Relaxed structures from a DFT study of the (10-19)[1-210] symmetric tilt grain boundary in hcp Ru

They can include metastable forms and reference structures, such as a clean host or a free molecule. Learned potentials proposed many of the starting structures, and made any amorphous part.

The cleaved cell (Ru148), relaxed in r2SCAN:
148
Lattice="2.7041 0 0 -1.3521 21.5031 0 0 0 47.774" pbc="T T F"
Ru 1.352 12.836 6.381
Ru 0 10.508 6.723
Ru 1.352 8.229 7.185
Ru 0 5.956 7.643
Ru 1.352 16.803 7.641
Ru 0 14.689 7.661
Ru 1.352 3.692 8.119
Ru 0 12.353 8.47
Ru 0 1.432 8.591
Ru 1.352 10.15 8.884
Ru 0 20.659 9.078
Ru 0 7.893 9.348
Ru 1.352 18.439 9.489
Ru 1.352 5.63 9.81
Ru 0 16.111 9.855
Ru 1.352 13.844 10.179
Ru 0 3.351 10.29
Ru 1.352 1.089 10.758
Ru 0 11.41 10.827
Ru 1.352 9.133 11.283
Ru 1.352 20.337 11.268
Ru 0 6.829 11.746
Ru 0 18.035 11.692
Ru 1.352 15.726 12.106
Ru 1.352 4.549 12.218
Ru 0 13.425 12.497
Ru 0 2.264 12.706
Ru 1.352 11.113 13.047
Ru 0 21.488 13.189
Ru 0 8.805 13.524
Ru 1.352 19.195 13.636
Ru 1.352 6.509 13.988
Ru 0 16.891 14.064
Ru 0 4.214 14.48
Ru 1.352 14.604 14.489
Ru 1.352 1.926 14.961
Ru 0 12.33 14.951
Ru 1.352 10.021 15.428
Ru 1.352 21.128 15.433
Ru 0 7.724 15.909
Ru 0 18.842 15.906
Ru 1.352 16.559 16.339
Ru 1.352 5.422 16.378
Ru 0 14.268 16.748
Ru 0 3.117 16.882
Ru 1.352 11.971 17.19
Ru 1.352 0.82 17.352
Ru 0 9.679 17.655
Ru 1.352 20.04 17.869
Ru 1.352 7.38 18.128
Ru 0 17.715 18.28
Ru 0 5.087 18.592
Ru 1.352 15.459 18.728
Ru 1.352 2.755 19.118
Ru 0 13.144 19.117
Ru 0 0.524 19.609
Ru 1.352 10.873 19.597
Ru 0 8.598 20.051
Ru 0 19.606 20.061
Ru 1.352 6.279 20.485
Ru 1.352 17.384 20.688
Ru 0 15.1 20.928
Ru 0 4.007 20.979
Ru 1.352 12.82 21.359
Ru 1.352 1.585 21.687
Ru 0 10.601 21.836
Ru 1.352 20.903 21.876
Ru 1.352 8.227 22.264
Ru 0 5.993 22.741
Ru 0 16.738 22.902
Ru 1.352 3.722 23.135
Ru 0 14.005 23.317
Ru 1.352 18.829 23.387
Ru 1.352 11.824 23.841
Ru 0 21.291 24.02
Ru 0 9.445 24.081
Ru 0 1.955 24.43
Ru 1.352 6.964 24.734
Ru 1.352 15.513 24.943
Ru 0 4.85 25.075
Ru 0 17.761 25.35
Ru 1.352 20.025 25.867
Ru 1.352 9.021 26.139
Ru 0 11.267 26.073
Ru 1.352 0.839 26.399
Ru 1.352 13.447 26.581
Ru 0 3.075 26.923
Ru 0 15.806 27.139
Ru 1.352 5.372 27.285
Ru 1.352 18.079 27.648
Ru 0 7.587 27.793
Ru 0 20.366 28.118
Ru 1.352 10.085 28.323
Ru 0 12.315 28.568
Ru 0 1.121 28.666
Ru 1.352 3.434 29.115
Ru 1.352 14.598 29.056
Ru 0 5.712 29.596
Ru 0 16.884 29.554
Ru 1.352 8.044 29.977
Ru 1.352 19.171 30.06
Ru 0 10.37 30.467
Ru 0 21.455 30.569
Ru 1.352 12.657 30.861
Ru 0 2.247 31.053
Ru 0 14.939 31.31
Ru 1.352 4.545 31.505
Ru 1.352 17.227 31.808
Ru 0 6.85 31.928
Ru 0 19.518 32.304
Ru 1.352 9.146 32.384
Ru 0 0.316 32.822
Ru 0 11.471 32.805
Ru 1.352 2.595 33.312
Ru 1.352 13.744 33.26
Ru 0 16.027 33.724
Ru 0 4.894 33.754
Ru 1.352 7.21 34.185
Ru 1.352 18.312 34.217
Ru 0 9.512 34.606
Ru 0 20.612 34.709
Ru 1.352 11.791 35.068
Ru 0 1.421 35.289
Ru 0 14.072 35.517
Ru 1.352 3.726 35.698
Ru 1.352 16.343 35.986
Ru 0 6.045 36.118
Ru 1.352 8.354 36.537
Ru 0 18.64 36.465
Ru 1.352 20.91 36.938
Ru 0 10.617 37.017
Ru 1.352 12.879 37.47
Ru 1.352 1.85 37.607
Ru 0 4.118 37.948
Ru 0 15.152 37.927
Ru 1.352 6.458 38.32
Ru 1.352 17.404 38.398
Ru 0 8.685 38.714
Ru 0 19.657 38.87
Ru 1.352 10.967 39.185
Ru 0 0.351 39.301
Ru 0 13.219 39.633
Ru 0 2.683 40.128
Ru 1.352 15.473 40.104
Ru 1.352 4.8 40.155
Ru 0 17.731 40.564
Ru 1.352 20.003 41.038
Ru 1.352 0.822 41.393
